ScSnInC2 (P-4m2)

ScSnInC2 was built from ScZnInC2 (P-4m2; itself a randomly generated crystal) by replacing Zn by Sn.

Method
The geometry is from PBE (GPAW, 550 eV cutoff) under symmetry constraints. Values from the machine-learned potential PET-OMAD-S follow a separate relaxation.

Computing times, on virtual CPUs of a shared server
Method | k-points | One run
PBE (GPAW) | 7×7×5 | 2.4 min on 2 CPUs
TPSS (VASP) | 7×7×5 | not given
PET-OMAD-S | n/a | under 1 s on 1 CPU
One run is the wall time to compute the 5-atom cell from scratch, at fixed geometry with those k-points, plus any analysis of its bands, orbitals and charges, which differs between methods.

A machine-learned potential finds that this structure, once disturbed, distorts and gains at least 244 meV per atom. The formation energy's elemental references include diamond-cubic C.

Properties
Formation energy (eV/atom): PBE gives 0.741, PET-OMAD-S gives 0.802
Volume per atom (Å³): PBE gives 20.91, PET-OMAD-S gives 20.19
Highest TO phonon at Γ (cm⁻¹): PBE gives 423, PET-OMAD-S gives 463

It has no band gap in PBE.

Stability
At 0 K, PBE finds it unstable, with imaginary vibration at the zone centre (down to 39i cm⁻¹). In PBE it is unstable against its elements.

Structure
data_ScSnInC2
_symmetry_space_group_name_H-M 'P-4m2'
_symmetry_Int_Tables_number 115
_cell_length_a 4.126
_cell_length_b 4.126
_cell_length_c 6.139
_cell_angle_alpha 90
_cell_angle_beta 90
_cell_angle_gamma 90
loop_
_atom_site_label
_atom_site_fract_x
_atom_site_fract_y
_atom_site_fract_z
C1 0 0.5 0.3312
Sc1 0.5 0.5 0.5
Sn1 0 0 0.5
In1 0 0 0